Relaxed surfaces of Hf12O23 (C2)

Miller indices refer to the conventional cell with roughly a = 10.1 Å, b = 10.4 Å, c = 8.0 Å, beta = 108.4°. A slab's termination, or an adsorbate's site, needn't be the most stable one. Unless it was free, the lattice is the bulk crystal's, which may come from another functional.

A (11-1) slab (24 Hf and 46 O atoms), relaxed in r2SCAN with the first 30 atoms held:
70
Lattice="7.2414 0 0 -1.8887 9.361 0 0 0 26.6579" pbc="T T F"
Hf 0.904 1.585 11.343
Hf 4.546 1.552 11.282
Hf -0.919 4.67 11.282
Hf 2.668 4.685 11.315
Hf 0.739 7.846 11.274
Hf 4.417 7.794 11.297
O 1.04 3.573 11.819
O 6.543 0.399 11.858
O 2.868 6.614 11.933
O -1.138 7.029 12.15
O 2.416 0.522 12.215
O 4.29 3.766 12.175
O -0.79 4.691 13.302
O 4.639 1.488 13.356
O 0.962 7.632 13.391
O 0.614 1.739 13.657
O 2.428 4.804 13.687
O 4.214 7.937 13.667
Hf 6.277 0.541 14.215
Hf 4.385 3.71 14.225
Hf -1.005 6.786 14.206
Hf 2.604 6.788 14.22
Hf 2.624 0.564 14.273
Hf 0.79 3.701 14.351
O 2.752 2.567 14.841
O 4.591 5.658 14.821
O -0.885 8.785 14.791
O 6.068 2.908 15.122
O 2.357 8.995 15.121
O 0.511 5.752 15.173
O 1.098 3.47 7.631
O 2.846 6.688 7.721
O 4.43 3.693 7.765
O -1.012 6.717 7.805
O 2.736 0.577 7.864
Hf 2.775 2.593 8.362
Hf 6.446 2.564 8.437
Hf 4.523 5.692 8.371
Hf 0.919 5.665 8.532
Hf 2.661 8.816 8.459
Hf -0.835 8.743 8.557
O 4.896 1.392 9.096
O -0.709 4.525 9.069
O 0.96 7.698 9.079
O 0.615 1.388 9.283
O 2.577 4.693 9.305
O 4.477 8.156 9.263
O 2.855 2.382 10.412
O 4.692 5.708 10.399
O 0.717 5.826 10.683
O 2.456 8.902 10.747
O 6.172 2.703 10.794
O 6.358 0.547 16.222
O 2.672 6.669 16.266
O 0.9 3.488 16.364
O 2.352 0.731 16.529
O 4.179 3.859 16.502
O -1.27 6.989 16.491
Hf 4.402 5.877 17.049
Hf 2.65 2.752 17.13
Hf -1.174 9.019 17.114
Hf 6.235 2.644 17.185
Hf 0.774 5.756 17.217
Hf 2.501 8.881 17.171
O 4.47 1.571 17.779
O 6.276 4.704 17.803
O 0.856 7.785 17.816
O 2.339 4.728 18.05
O 4.14 7.946 17.966
O 0.435 1.54 18.112

A (10-1) slab (36 Hf and 69 O atoms), relaxed in r2SCAN with the first 53 atoms held:
105
Lattice="10.3808 0 0 0 10.7833 0 0 0 25.6787" pbc="T T F"
O 8.784 1.814 11.046
O 3.62 9.002 11.031
O 1.019 9.131 11.008
Hf 2.523 10.773 10.977
O 1.006 1.652 11.08
O 3.593 1.78 11.086
O 6.196 1.942 11.053
Hf 2.637 3.604 11.063
O 6.209 5.247 11.124
O 1.042 5.399 11.056
O 3.627 5.396 11.05
O 8.81 5.375 11.102
Hf 2.632 7.193 11.06
Hf 7.823 7.185 11.072
O 6.233 8.979 11.077
O 8.817 8.982 11.082
Hf 7.828 10.774 11.069
Hf 7.714 3.605 11.156
O 6.764 0.056 12.817
Hf 5.169 1.77 12.811
O 1.559 3.594 12.839
O 4.216 3.594 12.839
O 9.308 3.594 12.839
Hf 10.358 5.397 12.81
O 4.183 7.212 12.77
O 1.577 7.275 12.785
Hf 0.054 8.986 12.839
Hf 5.179 8.986 12.839
O 9.371 10.781 12.821
Hf 10.358 1.792 12.868
Hf 5.169 5.419 12.867
O 6.764 7.133 12.862
O 9.371 7.191 12.857
O 1.577 10.697 12.894
O 4.183 10.76 12.908
Hf 7.714 3.584 14.523
Hf 7.823 0.004 14.606
O 1.042 1.79 14.623
O 3.627 1.793 14.628
O 8.81 1.814 14.577
O 6.209 1.942 14.555
Hf 2.637 3.585 14.615
O 6.196 5.247 14.626
O 3.593 5.409 14.593
O 8.784 5.375 14.632
O 1.006 5.537 14.599
Hf 7.828 7.198 14.61
O 3.62 8.97 14.648
O 6.233 8.993 14.602
O 8.817 8.99 14.597
Hf 2.632 10.779 14.619
Hf 2.523 7.199 14.702
O 1.019 8.841 14.67
O 3.925 1.922 7.539
O 4.018 5.36 7.523
O 1.42 5.372 7.598
O 3.843 8.893 7.582
O 1.139 9.313 7.605
O 1.266 1.679 7.655
Hf 2.449 0.028 7.831
Hf 2.78 3.604 7.819
Hf 2.886 7.086 7.805
O 6.499 3.585 9.108
O 9.432 3.648 9.139
Hf 0.096 5.381 9.242
O 3.938 0.03 9.317
O 6.457 0.033 9.303
O 9.461 0.016 9.285
Hf 5.227 1.846 9.257
Hf 0.003 1.855 9.318
Hf 5.399 5.366 9.287
O 6.637 7.026 9.33
O 9.445 7.158 9.253
O 1.603 7.287 9.303
Hf 0.021 8.982 9.263
O 1.539 3.529 9.382
O 4.025 3.624 9.408
O 4.131 7.151 9.382
Hf 5.095 9.102 9.371
O 4.131 0.038 16.297
O 6.637 0.163 16.349
O 4.025 3.565 16.271
O 1.539 3.66 16.297
Hf 5.095 8.87 16.307
O 9.445 0.031 16.426
Hf 0.096 1.807 16.437
Hf 5.399 1.823 16.392
Hf 0.003 5.334 16.361
Hf 5.227 5.342 16.421
O 3.938 7.159 16.361
O 6.457 7.156 16.376
O 9.461 7.172 16.394
Hf 0.021 8.99 16.415
O 1.603 10.685 16.376
O 9.432 3.54 16.539
O 6.499 3.604 16.571
Hf 2.449 7.161 17.848
Hf 2.886 0.103 17.874
Hf 2.78 3.585 17.86
O 1.266 5.509 18.024
O 1.42 1.817 18.081
O 3.925 5.267 18.139
O 1.139 8.659 18.074
O 3.843 9.079 18.096
O 4.018 1.829 18.155

A (11-1) slab (24 Hf and 46 O atoms), relaxed in r2SCAN with the first 34 atoms held:
70
Lattice="7.2414 0 0 -1.8887 9.361 0 0 0 25.6276" pbc="T T F"
O 4.639 1.488 10.455
O 0.962 7.632 10.49
O 0.614 1.739 10.755
O 2.428 4.804 10.786
O 4.214 7.937 10.765
Hf 6.277 0.541 11.313
Hf 4.385 3.71 11.323
Hf -1.005 6.786 11.304
Hf 2.604 6.788 11.319
Hf 2.624 0.564 11.371
Hf 0.79 3.701 11.449
O 2.752 2.567 11.94
O 4.591 5.658 11.919
O -0.885 8.785 11.889
O 6.068 2.908 12.22
O 2.357 8.995 12.219
O 0.511 5.752 12.271
O 6.402 0.545 13.356
O 2.696 6.675 13.394
O 2.362 0.739 13.655
O 4.138 3.825 13.716
O -1.302 6.96 13.667
Hf 2.429 2.74 14.229
Hf 4.347 5.806 14.236
Hf -1.118 8.925 14.236
Hf 6.107 2.687 14.252
Hf 0.705 5.84 14.298
Hf 2.469 8.94 14.269
O -0.898 4.654 14.812
O 0.841 7.828 14.774
O 4.558 1.507 14.888
O 0.551 1.922 15.104
O 4.091 8.021 15.13
O 2.217 4.776 15.17
O 2.84 2.547 7.62
O 4.583 5.645 7.624
O 0.706 5.798 7.75
O 6.147 2.688 7.815
O 2.524 8.93 7.844
Hf 4.458 1.6 8.395
Hf 6.256 4.726 8.376
Hf 0.849 7.763 8.447
Hf 4.394 7.782 8.439
Hf 0.883 1.63 8.51
Hf 2.672 4.646 8.493
O 6.61 0.364 9.053
O 1.017 3.594 9.051
O 2.767 6.65 9.07
O -1.109 7.074 9.237
O 2.423 0.524 9.311
O 4.292 3.742 9.326
O -0.821 4.732 10.395
O -1.021 8.947 16.234
O 2.635 2.51 16.32
O 4.417 5.69 16.26
O 5.926 2.866 16.52
O 0.411 6.031 16.516
O 2.188 9.06 16.587
Hf 4.355 1.736 17.085
Hf 6.106 4.859 17.07
Hf 0.732 1.678 17.18
Hf 2.522 4.745 17.22
Hf 4.199 7.908 17.193
Hf 0.506 8.042 17.188
O 6.212 0.585 17.77
O 0.778 3.724 17.809
O 2.596 6.756 17.838
O 4.107 3.77 18.034
O -1.387 7.013 18.003
O 2.173 0.592 18.136

A (010) slab (24 Hf and 46 O atoms), relaxed in r2SCAN with the first 23 atoms held:
70
Lattice="7.9514 0 0 3.077 9.6187 0 0 0 24.8637" pbc="T T F"
Hf 4.752 2.404 11.1
Hf 7.901 4.015 11.095
Hf 3.127 5.604 11.095
Hf 6.276 7.215 11.1
Hf 1.506 0.752 11.209
Hf 9.522 8.867 11.209
O 3.251 1.551 12.156
O 6.372 3.166 12.159
O 1.539 4.809 12.173
O 4.656 6.452 12.159
O 7.778 8.068 12.156
O 5.674 0.698 12.714
O 0.847 2.281 12.727
O 3.945 4.006 12.69
O 7.083 5.613 12.69
O 10.182 7.337 12.727
O 5.354 8.92 12.714
Hf 3.976 0 13.679
Hf 5.514 4.809 13.745
Hf 7.151 1.64 13.755
Hf 2.379 3.215 13.756
Hf 8.649 6.404 13.756
Hf 3.877 7.978 13.755
O 5.588 0.764 7.571
O 0.767 2.365 7.58
O 3.92 4.021 7.553
O 7.109 5.598 7.553
O 10.261 7.254 7.58
O 5.44 8.855 7.571
Hf 3.976 0 8.512
Hf 7.137 1.577 8.54
Hf 2.343 3.193 8.506
Hf 5.514 4.809 8.489
Hf 8.685 6.425 8.506
Hf 3.891 8.042 8.54
O 3.245 1.647 9.397
O 6.337 3.203 9.417
O 1.539 4.809 9.438
O 4.692 6.416 9.417
O 7.784 7.972 9.397
O 0 0 9.538
O 5.571 0.788 10.178
O 0.804 2.408 10.194
O 3.967 4.028 10.156
O 7.061 5.59 10.156
O 10.225 7.211 10.194
O 5.457 8.831 10.178
O 0 0 14.625
O 3.165 1.599 14.718
O 6.334 3.243 14.702
O 1.539 4.809 14.738
O 4.694 6.376 14.702
O 7.863 8.019 14.718
O 5.568 0.829 15.424
O 8.683 2.4 15.443
O 3.923 3.997 15.426
O 7.105 5.621 15.426
O 2.345 7.219 15.443
O 5.46 8.79 15.424
Hf 1.572 0.785 16.336
Hf 7.777 3.951 16.341
Hf 3.251 5.668 16.341
Hf 9.457 8.833 16.336
Hf 4.65 2.356 16.372
Hf 6.379 7.263 16.372
O 0 0 17.279
O 3.149 1.489 17.333
O 6.247 3.173 17.3
O 4.782 6.445 17.3
O 7.88 8.13 17.333
